Relaxed structures from a DFT study of these cases:
- the reaction O-H* + Hf(NMe2)4 → O-Hf(NMe2)3* + HNMe2 (Hf(NMe2)4 = tetrakis(dimethylamido)hafnium) at a full inhibitor layer of acetic acid (bound by AcOH + OH* → C2H3O2* + H2O; 5.6 per nm²), less one molecule per cell, on Cu2O(100) with 5.6 bridging OH per nm² (a model of copper's native oxide)
- the reaction Hf(NMe2)4 → Hf(NMe2)3* + NMe2* (Hf(NMe2)4 = tetrakis(dimethylamido)hafnium) at a full inhibitor layer of acetic acid (bound by AcOH + OH* → C2H3O2* + H2O; 5.6 per nm²), less one molecule per cell, on Cu2O(100) with 5.6 bridging OH per nm² (a model of copper's native oxide)
- the reaction [C2H3O2]* + Hf(NMe2)4 → NMe2* + [C2H3O2]Hf(NMe2)3* (Hf(NMe2)4 = tetrakis(dimethylamido)hafnium) at a full inhibitor layer of acetic acid (bound by AcOH + OH* → C2H3O2* + H2O; 5.6 per nm²), less one molecule per cell, on Cu2O(100) with 5.6 bridging OH per nm² (a model of copper's native oxide)
- tetrakis(dimethylamido)hafnium adsorbed on a full inhibitor layer of acetic acid (bound by AcOH + OH* → C2H3O2* + H2O; 5.6 per nm²), less one molecule per cell, on Cu2O(100) with 5.6 bridging OH per nm² (a model of copper's native oxide)
- the reaction [C2H3O2]* + Hf(NMe2)4 → NMe2* + [C2H3O2]Hf(NMe2)3* (Hf(NMe2)4 = tetrakis(dimethylamido)hafnium) at a full inhibitor layer of acetic acid (bound by AcOH + OH* → C2H3O2* + H2O; 5.6 per nm²) on Cu2O(100) with 5.6 bridging OH per nm² (a model of copper's native oxide)
- tetrakis(dimethylamido)hafnium adsorbed on a full inhibitor layer of acetic acid (bound by AcOH + OH* → C2H3O2* + H2O; 5.6 per nm²) on Cu2O(100) with 5.6 bridging OH per nm² (a model of copper's native oxide)
- the reaction Hf(NMe2)4 → Hf(NMe2)3* + NMe2* (Hf(NMe2)4 = tetrakis(dimethylamido)hafnium) at a full inhibitor layer of acetic acid (bound by AcOH + OH* → C2H3O2* + H2O; 5.6 per nm²) on Cu2O(100) with 5.6 bridging OH per nm² (a model of copper's native oxide)

They can include metastable forms and reference structures, such as a clean host or a free molecule. Learned potentials proposed many of the starting structures, and made any amorphous part.

A slab (C24Cu64H56HfN4O48), relaxed in r2SCAN+rVV10 with the first 56 atoms held:
197
Lattice="11.9648 0 0 0 11.9648 0 0 0 32.5" pbc="T T F"
H 2.984 0.804 6.008
H 8.967 0.816 6.012
H 5.975 3.802 6.002
H 11.955 3.81 6.005
H 2.991 6.791 6.003
H 8.97 6.787 6
H 5.982 9.79 6.003
H 11.963 9.783 6.015
O 5.976 2.989 6.521
O 11.957 2.994 6.521
O 2.989 5.976 6.522
O 8.971 5.975 6.521
O 5.98 8.975 6.521
O 11.962 8.967 6.53
O 2.984 11.954 6.526
O 8.966 11.963 6.525
Cu 1.565 0.014 7.71
Cu 4.402 0.014 7.711
Cu 7.549 0.019 7.711
Cu 10.384 0.017 7.71
Cu 1.411 3.013 7.706
Cu 4.558 3.011 7.706
Cu 7.394 3.013 7.707
Cu 10.54 3.014 7.707
Cu 1.57 6.001 7.707
Cu 4.406 5.999 7.708
Cu 7.552 5.999 7.706
Cu 10.388 6.001 7.708
Cu 1.416 8.988 7.714
Cu 4.563 8.997 7.707
Cu 7.397 8.995 7.708
Cu 10.542 8.988 7.713
O 5.975 0.001 8.656
O 2.984 2.989 8.651
O 8.967 2.991 8.653
O 5.98 5.982 8.652
O 11.962 5.983 8.652
O 2.992 8.972 8.655
O 8.968 8.971 8.656
O 11.957 11.963 8.655
Cu 2.983 1.487 9.713
Cu 5.978 1.505 9.71
Cu 8.969 1.488 9.714
Cu 11.959 1.503 9.708
Cu 2.985 4.491 9.708
Cu 5.98 4.481 9.716
Cu 8.97 4.493 9.71
Cu 11.96 4.482 9.714
Cu 2.989 7.469 9.715
Cu 5.978 7.486 9.708
Cu 8.969 7.469 9.718
Cu 11.961 7.485 9.71
Cu 2.986 10.476 9.71
Cu 5.977 10.463 9.717
Cu 8.969 10.476 9.71
Cu 11.958 10.46 9.715
O 9.072 0.001 10.777
O 0.062 2.994 10.794
O 5.873 2.989 10.776
O 2.935 5.977 10.785
O 8.999 5.971 10.788
O 0.043 8.975 10.807
O 5.92 8.97 10.807
O 2.96 11.958 10.79
Cu 7.431 2.916 11.735
Cu 10.494 2.969 11.804
Cu 7.464 6.058 11.803
Cu 7.472 8.923 11.796
Cu 10.477 8.953 11.834
Cu 4.499 11.819 11.777
Cu 10.501 0.056 11.931
Cu 4.385 2.947 11.864
Cu 1.534 2.956 11.897
Cu 1.492 5.972 11.914
Cu 10.48 5.973 11.882
Cu 4.408 6.053 11.871
Cu 4.459 8.942 11.94
Cu 1.503 8.974 11.929
Cu 7.596 11.824 11.855
Cu 1.559 0.079 11.977
O 8.938 2.78 12.756
O 5.951 6.204 12.837
O 6.026 11.587 12.768
O 8.959 8.944 12.854
O 0.036 0.218 12.995
O 2.971 2.838 13.013
O 0.002 6.013 12.976
O 2.974 9.005 13.036
Cu 5.978 4.497 13.549
Cu 6.08 1.269 13.615
Cu 8.826 4.396 13.642
Cu 9.119 10.755 13.589
Cu 3.508 1.023 13.684
Cu 2.952 4.5 13.804
Cu 8.846 7.413 13.828
Cu 8.836 1.306 13.922
Cu 11.595 4.485 13.911
Cu 11.77 7.565 13.923
Cu 11.697 10.629 13.921
Cu 2.948 7.463 14.045
Cu 5.78 7.6 14.036
Cu 2.612 10.561 14.004
Cu 11.526 1.613 14.071
Cu 5.237 10.887 14.284
O 6.078 2.876 14.54
O 8.712 5.858 14.819
O 11.564 9.087 14.953
O 11.261 3.1 15.123
O 2.769 5.911 15.06
O 8.278 10.55 15.35
O 1.81 11.422 15.449
O 3.092 1.28 15.58
O 8.609 0.765 15.693
O 5.802 8.295 15.722
C 5.615 3.163 15.764
H 1.665 3.799 15.863
O 5.129 4.264 15.95
C 8.314 5.501 16.047
O 5.017 10.376 16.044
C 2.233 0.495 16.054
C 8.364 11.553 16.103
C 11.229 9.261 16.247
O 8.133 4.326 16.299
H 5.548 1.128 16.43
C 10.984 3.51 16.372
C 2.631 5.655 16.352
H 11.007 7.123 16.508
C 5.466 9.263 16.458
O 11.072 4.69 16.643
H 8.375 7.58 16.636
C 2.174 4.278 16.699
O 10.973 10.373 16.66
C 5.807 2.118 16.808
H 3.049 3.674 16.941
H 10.79 1.451 17.008
C 8.11 6.602 17.035
H 6.869 2.123 17.066
C 11.25 8.021 17.076
H 2.999 8.788 17.097
O 2.857 6.506 17.207
H 1.547 9.78 17.181
C 10.554 2.458 17.34
H 7.055 6.607 17.312
C 1.661 0.789 17.409
H 1.327 1.825 17.443
H 9.469 2.55 17.424
H 0.297 7.899 17.492
H 0.847 0.109 17.648
H 1.527 4.35 17.572
C 8.14 11.389 17.577
H 5.213 2.354 17.688
C 2.397 9.403 17.763
H 7.068 11.459 17.775
H 8.697 6.374 17.926
H 10.571 8.136 17.919
C 5.624 9.056 17.93
H 8.497 10.415 17.899
H 2.99 10.292 18.036
H 8.648 0.211 18.129
H 2.455 0.684 18.151
H 5.125 8.125 18.227
H 6.684 8.92 18.151
H 10.99 2.669 18.316
H 4.326 4.587 18.375
H 6.013 5.044 18.473
H 5.235 9.897 18.497
N 1.962 8.659 18.921
C 5.082 4.981 19.055
H 0.175 9.78 19.099
H 11.254 5.055 19.18
H 1.098 3.226 19.466
N 4.671 6.253 19.605
Hf 2.67 6.817 19.601
C 1.05 9.48 19.696
H 5.253 4.23 19.848
N 1.303 5.313 19.802
H 11.669 6.669 19.764
C 11.853 5.603 19.922
H 6.655 6.866 20.001
H 1.529 10.413 20.038
H 2.68 3.748 20.065
C 1.605 3.942 20.135
C 5.678 6.765 20.505
H 0.701 8.946 20.581
H 11.473 5.346 20.924
H 5.404 7.75 20.887
H 3.516 9.253 21.145
H 1.288 3.689 21.159
H 5.836 6.106 21.374
N 2.571 7.422 21.56
C 3.139 8.678 21.996
H 1.597 5.751 22.367
H 2.394 9.305 22.512
C 2.039 6.694 22.69
H 3.973 8.531 22.701
H 1.262 7.272 23.215
H 2.818 6.466 23.434

A slab (C24Cu64H56HfN4O48), relaxed in r2SCAN+rVV10 with the first 56 atoms held:
197
Lattice="11.9648 0 0 0 11.9648 0 0 0 32.5" pbc="T T F"
H 2.984 0.804 6.008
H 8.967 0.816 6.012
H 5.975 3.802 6.002
H 11.955 3.81 6.005
H 2.991 6.791 6.003
H 8.97 6.787 6
H 5.982 9.79 6.003
H 11.963 9.783 6.015
O 5.976 2.989 6.521
O 11.957 2.994 6.521
O 2.989 5.976 6.522
O 8.971 5.975 6.521
O 5.98 8.975 6.521
O 11.962 8.967 6.53
O 2.984 11.954 6.526
O 8.966 11.963 6.525
Cu 1.565 0.014 7.71
Cu 4.402 0.014 7.711
Cu 7.549 0.019 7.711
Cu 10.384 0.017 7.71
Cu 1.411 3.013 7.706
Cu 4.558 3.011 7.706
Cu 7.394 3.013 7.707
Cu 10.54 3.014 7.707
Cu 1.57 6.001 7.707
Cu 4.406 5.999 7.708
Cu 7.552 5.999 7.706
Cu 10.388 6.001 7.708
Cu 1.416 8.988 7.714
Cu 4.563 8.997 7.707
Cu 7.397 8.995 7.708
Cu 10.542 8.988 7.713
O 5.975 0.001 8.656
O 2.984 2.989 8.651
O 8.967 2.991 8.653
O 5.98 5.982 8.652
O 11.962 5.983 8.652
O 2.992 8.972 8.655
O 8.968 8.971 8.656
O 11.957 11.963 8.655
Cu 2.983 1.487 9.713
Cu 5.978 1.505 9.71
Cu 8.969 1.488 9.714
Cu 11.959 1.503 9.708
Cu 2.985 4.491 9.708
Cu 5.98 4.481 9.716
Cu 8.97 4.493 9.71
Cu 11.96 4.482 9.714
Cu 2.989 7.469 9.715
Cu 5.978 7.486 9.708
Cu 8.969 7.469 9.718
Cu 11.961 7.485 9.71
Cu 2.986 10.476 9.71
Cu 5.977 10.463 9.717
Cu 8.969 10.476 9.71
Cu 11.958 10.46 9.715
O 0.068 2.989 10.79
O 5.983 2.992 10.8
O 3.032 5.983 10.797
O 8.863 5.976 10.787
O 6.064 8.969 10.767
O 11.795 8.971 10.779
O 3.109 11.96 10.79
O 8.913 11.96 10.793
Cu 1.383 8.933 11.746
Cu 1.536 11.93 11.718
Cu 10.411 0.01 11.848
Cu 4.613 0.072 11.847
Cu 10.376 5.958 11.831
Cu 4.569 8.886 11.808
Cu 7.471 2.945 11.888
Cu 10.538 2.937 11.859
Cu 1.539 3.066 11.907
Cu 4.509 3.135 11.893
Cu 4.493 5.941 11.939
Cu 7.401 5.916 11.917
Cu 1.514 5.983 11.85
Cu 10.334 8.996 11.902
Cu 7.513 0.042 11.982
Cu 7.436 8.999 11.975
O 2.957 8.825 12.672
O 0.041 0.029 12.76
O 11.917 5.968 12.825
O 9.019 2.762 12.872
O 6.014 0.152 13.012
O 3.025 3.308 12.958
O 5.959 5.92 13.046
O 8.905 9.056 13.045
Cu 5.762 10.21 13.5
Cu 9.005 4.415 13.697
Cu 8.822 7.364 13.746
Cu 3.029 10.337 13.676
Cu 11.904 10.452 13.736
Cu 9.115 10.888 13.715
Cu 0.017 1.546 13.782
Cu 3.115 7.425 13.836
Cu 11.944 7.483 13.831
Cu 6.026 7.689 13.8
Cu 11.952 4.446 13.88
Cu 6.339 1.66 14.009
Cu 2.847 4.853 14.004
Cu 9.324 1.435 14.153
Cu 6.267 4.451 14.177
Cu 3.778 2.322 14.31
O 3.025 11.855 14.672
O 8.847 5.858 14.881
O 0.007 8.986 14.896
O 0.142 2.94 14.998
O 6.809 2.975 15.284
O 3.082 6.276 15.286
O 6.173 10.398 15.386
O 6.406 8.187 15.616
O 9.307 10.66 15.65
C 3.65 0.184 15.747
O 4.984 5.221 15.812
O 10.86 5.542 15.821
O 9.748 0.873 15.881
O 4.165 1.329 15.859
C 9.736 6.012 15.874
C 1.074 2.946 15.954
O 1.905 3.836 16.023
C 4.137 6.059 16.074
C 0.485 9.258 16.114
C 6.431 9.37 16.067
C 9.647 11.655 16.339
H 6.887 0.689 16.382
H 1.061 0.852 16.374
O 0.69 10.413 16.436
H 1.392 7.366 16.502
C 6.943 2.848 16.581
H 3.692 10.177 16.552
H 9.33 7.88 16.773
C 0.989 1.801 16.911
C 3.692 11.208 16.903
C 9.214 6.818 17.021
C 0.722 8.076 16.994
C 6.91 1.464 17.148
H 3.903 7.897 17.138
H 8.152 6.618 17.165
H 11.753 7.538 17.158
O 7.11 3.832 17.309
C 4.141 6.852 17.34
H 0.004 1.81 17.38
H 9.502 3.007 17.387
C 6.743 9.545 17.526
H 2.777 11.355 17.483
H 4.555 11.41 17.531
H 1.772 1.882 17.662
H 7.777 1.336 17.798
H 6.022 1.402 17.778
H 4.061 2.735 17.804
H 10.852 4.05 17.842
H 5.104 6.754 17.84
H 7.571 8.903 17.816
H 6.964 10.585 17.756
C 9.987 11.454 17.787
H 9.775 6.584 17.923
H 1.137 8.401 17.945
H 11.075 11.391 17.863
H 3.356 6.456 17.99
H 4.61 4.378 18.094
H 5.875 9.227 18.109
C 10.056 3.401 18.242
H 9.562 10.525 18.159
H 9.659 0.335 18.389
C 4.305 3.46 18.596
H 10.571 2.55 18.728
H 3.362 3.67 19.133
N 9.206 4.093 19.173
H 4.66 0.986 19.431
N 5.34 2.997 19.493
Hf 7.147 4.052 19.606
H 10.674 5.494 19.793
H 8.387 6.897 19.828
H 7.016 8.011 19.95
N 6.516 5.961 20.066
C 4.927 1.785 20.151
C 10.031 4.694 20.203
H 4.781 7.163 20.225
C 7.426 7.059 20.32
H 4.526 5.423 20.479
H 10.709 3.963 20.673
C 5.222 6.246 20.652
H 5.721 1.403 20.794
H 4.027 1.939 20.771
H 9.273 2.11 20.913
H 9.423 5.127 21.002
N 7.536 3.165 21.417
H 7.617 7.198 21.396
H 5.29 6.41 21.739
C 8.597 2.25 21.759
H 8.202 1.26 22.045
H 5.801 3.996 22.264
C 6.64 3.352 22.537
H 9.194 2.606 22.615
H 6.219 2.398 22.894
H 7.154 3.814 23.395

A slab (C24Cu64H56HfN4O48), relaxed in r2SCAN+rVV10 with the first 56 atoms held:
197
Lattice="11.9648 0 0 0 11.9648 0 0 0 32.5" pbc="T T F"
H 2.984 0.804 6.008
H 8.967 0.816 6.012
H 5.975 3.802 6.002
H 11.955 3.81 6.005
H 2.991 6.791 6.003
H 8.97 6.787 6
H 5.982 9.79 6.003
H 11.963 9.783 6.015
O 5.976 2.989 6.521
O 11.957 2.994 6.521
O 2.989 5.976 6.522
O 8.971 5.975 6.521
O 5.98 8.975 6.521
O 11.962 8.967 6.53
O 2.984 11.954 6.526
O 8.966 11.963 6.525
Cu 1.565 0.014 7.71
Cu 4.402 0.014 7.711
Cu 7.549 0.019 7.711
Cu 10.384 0.017 7.71
Cu 1.411 3.013 7.706
Cu 4.558 3.011 7.706
Cu 7.394 3.013 7.707
Cu 10.54 3.014 7.707
Cu 1.57 6.001 7.707
Cu 4.406 5.999 7.708
Cu 7.552 5.999 7.706
Cu 10.388 6.001 7.708
Cu 1.416 8.988 7.714
Cu 4.563 8.997 7.707
Cu 7.397 8.995 7.708
Cu 10.542 8.988 7.713
O 5.975 0.001 8.656
O 2.984 2.989 8.651
O 8.967 2.991 8.653
O 5.98 5.982 8.652
O 11.962 5.983 8.652
O 2.992 8.972 8.655
O 8.968 8.971 8.656
O 11.957 11.963 8.655
Cu 2.983 1.487 9.713
Cu 5.978 1.505 9.71
Cu 8.969 1.488 9.714
Cu 11.959 1.503 9.708
Cu 2.985 4.491 9.708
Cu 5.98 4.481 9.716
Cu 8.97 4.493 9.71
Cu 11.96 4.482 9.714
Cu 2.989 7.469 9.715
Cu 5.978 7.486 9.708
Cu 8.969 7.469 9.718
Cu 11.961 7.485 9.71
Cu 2.986 10.476 9.71
Cu 5.977 10.463 9.717
Cu 8.969 10.476 9.71
Cu 11.958 10.46 9.715
O 0.051 2.997 10.792
O 5.927 2.994 10.784
O 2.972 5.972 10.778
O 9.021 5.974 10.783
O 6.008 8.974 10.799
O 11.952 8.969 10.794
O 2.975 11.963 10.807
O 8.92 11.958 10.8
Cu 10.428 0.031 11.833
Cu 7.445 2.893 11.8
Cu 10.502 2.892 11.822
Cu 4.476 6.128 11.805
Cu 7.508 6.096 11.808
Cu 1.478 0.012 11.876
Cu 1.505 2.886 11.908
Cu 4.462 2.903 11.884
Cu 1.506 6.015 11.865
Cu 10.507 5.983 11.852
Cu 1.486 9.036 11.851
Cu 7.494 9 11.878
Cu 4.515 9.051 11.864
Cu 10.486 9.073 11.891
Cu 4.422 11.934 11.946
Cu 7.467 11.873 11.923
O 8.963 2.708 12.801
O 5.988 6.291 12.808
O 11.914 0.095 12.898
O 0.023 6.051 12.932
O 8.989 9.081 12.946
O 2.998 9.153 12.877
O 2.994 2.738 12.974
O 5.957 11.877 12.962
Cu 9.017 4.348 13.636
Cu 6.067 4.625 13.593
Cu 2.999 7.537 13.747
Cu 3 4.389 13.781
Cu 9.018 7.458 13.818
Cu 6.084 1.505 13.871
Cu 0.088 4.489 13.875
Cu 0.02 7.593 13.91
Cu 11.816 10.527 13.882
Cu 2.682 10.698 13.899
Cu 11.878 1.572 13.963
Cu 9.004 1.428 14.133
Cu 6.224 7.638 14.055
Cu 8.416 10.24 14.242
Cu 5.447 10.662 14.24
Cu 3.368 1.475 14.27
O 6.166 3.138 14.754
O 9.079 5.852 14.752
O 3.057 5.962 14.767
O 0.044 3.054 15.048
O 11.847 9.064 15.016
O 2.149 11.168 15.638
O 6.471 8.248 15.775
O 9.118 0.838 15.87
O 5.05 9.976 15.904
O 8.02 10.85 15.93
O 3.613 0.846 16.012
C 6.234 3.592 16.011
C 9.113 5.514 16.051
C 3.332 6.152 16.065
O 6.194 4.792 16.209
C 11.75 9.219 16.347
C 0.053 3.295 16.367
H 3.425 4.012 16.371
O 9.171 4.343 16.368
C 5.773 9.077 16.423
C 2.883 11.851 16.406
O 3.517 7.28 16.479
C 8.589 11.833 16.483
H 9.467 7.566 16.61
H 0.046 7.107 16.73
H 0.332 1.213 16.838
H 5.916 1.621 16.815
O 0.228 4.421 16.784
O 11.287 10.234 16.822
C 3.321 4.939 16.938
C 9.022 6.654 17.011
H 10.701 1.863 17.14
C 6.39 2.566 17.082
C 0.341 8.077 17.138
H 1.432 8.127 17.07
C 11.767 2.091 17.215
H 7.465 2.413 17.207
H 7.957 6.853 17.156
H 2.358 4.913 17.452
H 4.121 5.02 17.672
C 5.814 8.972 17.916
C 2.858 11.498 17.86
H 5.983 2.958 18.014
H 9.477 6.377 17.958
H 3.01 10.423 17.954
C 8.658 11.827 17.98
H 0.065 2.295 18.25
H 5.233 8.094 18.21
H 0.038 8.157 18.18
H 6.844 8.824 18.242
H 9.504 11.191 18.254
H 1.868 11.723 18.264
H 3.615 0.08 18.415
H 8.824 0.861 18.376
H 2.492 2.643 18.431
H 5.393 9.86 18.381
H 7.751 11.392 18.396
H 7.467 4.75 18.726
H 3.042 8.264 19.007
H 6.55 6.205 19.118
H 2.219 6.72 19.17
H 3.975 2.305 19.33
C 2.922 2.576 19.442
H 0.882 4.379 19.447
C 7.032 5.328 19.553
C 2.706 7.515 19.737
H 2.412 1.747 19.958
H 7.064 2.686 20.101
N 2.796 3.81 20.175
H 7.867 5.669 20.188
N 6.072 4.551 20.31
C 1.413 4.19 20.393
H 1.947 7.996 20.377
N 3.81 6.993 20.513
H 4.892 8.809 20.632
H 0.858 3.414 20.942
C 6.676 3.361 20.879
Hf 4.202 5.038 20.955
H 1.352 5.111 20.988
C 4.463 8.032 21.282
H 5.948 2.799 21.475
H 7.52 3.609 21.543
H 5.286 7.621 21.878
H 3.77 8.531 21.977
N 4.23 4.759 22.98
H 6.132 5.643 23.141
H 2.396 3.761 23.174
C 3.229 4.105 23.791
C 5.351 5.211 23.776
H 3.638 3.226 24.315
H 5.812 4.382 24.335
H 5.057 5.975 24.511
H 2.822 4.777 24.563

A slab (C16Cu64H32O48), relaxed in r2SCAN+rVV10 with the first 56 atoms held:
160
Lattice="11.9648 0 0 0 11.9648 0 0 0 25" pbc="T T F"
H 2.984 0.804 6.008
H 8.967 0.816 6.012
H 5.975 3.802 6.002
H 11.955 3.81 6.005
H 2.991 6.791 6.003
H 8.97 6.787 6
H 5.982 9.79 6.003
H 11.963 9.783 6.015
O 5.976 2.989 6.521
O 11.957 2.994 6.521
O 2.989 5.976 6.522
O 8.971 5.975 6.521
O 5.98 8.975 6.521
O 11.962 8.967 6.53
O 2.984 11.954 6.526
O 8.966 11.963 6.525
Cu 1.565 0.014 7.71
Cu 4.402 0.014 7.711
Cu 7.549 0.019 7.712
Cu 10.384 0.017 7.71
Cu 1.411 3.013 7.706
Cu 4.558 3.011 7.706
Cu 7.394 3.013 7.707
Cu 10.54 3.014 7.707
Cu 1.57 6.001 7.707
Cu 4.406 5.999 7.708
Cu 7.552 5.999 7.706
Cu 10.388 6.001 7.708
Cu 1.416 8.988 7.714
Cu 4.563 8.997 7.707
Cu 7.397 8.995 7.708
Cu 10.542 8.988 7.713
O 5.975 0.001 8.656
O 2.984 2.989 8.651
O 8.967 2.991 8.653
O 5.98 5.982 8.652
O 11.962 5.983 8.652
O 2.992 8.972 8.655
O 8.968 8.971 8.656
O 11.957 11.963 8.655
Cu 2.983 1.487 9.713
Cu 5.978 1.505 9.71
Cu 8.969 1.488 9.714
Cu 11.959 1.503 9.708
Cu 2.985 4.491 9.708
Cu 5.98 4.481 9.716
Cu 8.97 4.493 9.71
Cu 11.96 4.482 9.714
Cu 2.989 7.469 9.715
Cu 5.978 7.486 9.708
Cu 8.969 7.469 9.718
Cu 11.961 7.485 9.71
Cu 2.986 10.476 9.71
Cu 5.977 10.463 9.717
Cu 8.969 10.476 9.71
Cu 11.958 10.46 9.715
O 3 0 10.79
O 0.051 2.994 10.793
O 5.951 2.993 10.789
O 2.956 5.969 10.777
O 9.003 5.968 10.783
O 5.948 8.974 10.805
O 11.919 8.973 10.802
O 8.973 11.962 10.786
Cu 7.462 2.859 11.82
Cu 10.507 2.892 11.833
Cu 7.489 6.026 11.816
Cu 4.45 6.054 11.83
Cu 7.458 8.921 11.85
Cu 1.517 0.017 11.868
Cu 10.436 0.001 11.9
Cu 1.515 2.904 11.899
Cu 4.476 2.907 11.876
Cu 1.491 5.999 11.871
Cu 10.481 5.951 11.873
Cu 10.406 8.948 11.86
Cu 1.457 8.971 11.861
Cu 4.442 8.977 11.866
Cu 4.453 11.881 11.917
Cu 7.511 11.854 11.894
O 8.982 2.631 12.819
O 5.973 6.176 12.831
O 0.012 0.092 12.913
O 0.011 6.037 12.942
O 8.921 8.904 12.932
O 2.945 9.018 12.914
O 5.994 11.822 12.927
O 3.004 2.729 12.961
Cu 2.933 10.833 13.636
Cu 9.061 10.754 13.59
Cu 8.993 4.277 13.651
Cu 5.927 4.545 13.673
Cu 6.004 1.451 13.838
Cu 2.977 4.347 13.832
Cu 3.01 7.435 13.814
Cu 11.894 4.472 13.874
Cu 8.895 7.341 13.869
Cu 11.741 7.57 13.91
Cu 11.621 10.568 13.915
Cu 11.89 1.552 13.998
Cu 8.979 1.305 14.127
Cu 5.963 7.508 14.11
Cu 3.043 1.383 14.24
Cu 5.43 10.77 14.316
O 5.963 3.038 14.784
O 8.909 5.749 14.82
O 2.947 5.886 14.863
O 11.465 9.055 14.976
O 11.845 3.047 15.063
O 8.213 10.573 15.35
O 2.023 10.773 15.361
O 6.031 8.147 15.823
O 8.876 0.677 15.871
O 2.966 0.734 15.986
O 4.996 10.134 15.982
C 5.843 3.347 16.086
C 8.663 5.307 16.061
C 2.903 6.081 16.186
C 8.447 11.485 16.182
C 2.408 11.582 16.244
O 8.623 4.111 16.269
C 11.379 9.207 16.304
C 11.648 3.332 16.362
O 5.635 4.497 16.411
H 2.739 3.939 16.476
C 5.468 9.066 16.474
H 11.273 7.072 16.626
O 2.965 7.211 16.63
H 5.415 1.343 16.708
O 11.559 4.486 16.722
H 8.621 7.355 16.755
O 11.111 10.289 16.785
H 10.922 1.386 16.876
H 7.073 1.915 16.992
C 6.018 2.199 17.024
C 2.731 4.869 17.047
C 8.425 6.344 17.11
H 0.801 7.853 17.121
C 11.678 7.972 17.093
H 0.651 1.692 17.271
C 11.617 2.137 17.258
H 7.375 6.269 17.399
H 1.779 4.962 17.57
C 8.159 11.223 17.63
C 2.186 11.218 17.679
H 3.54 4.849 17.776
H 2.543 10.199 17.837
H 7.079 11.299 17.78
H 8.469 10.211 17.884
H 1.111 11.214 17.874
H 5.75 2.501 18.033
H 9.044 6.106 17.976
C 5.345 8.869 17.955
H 4.551 8.137 18.118
H 11.304 8.076 18.109
H 11.337 2.437 18.264
H 2.69 11.912 18.347
H 8.661 11.946 18.268
H 6.272 8.456 18.351
H 5.092 9.8 18.458
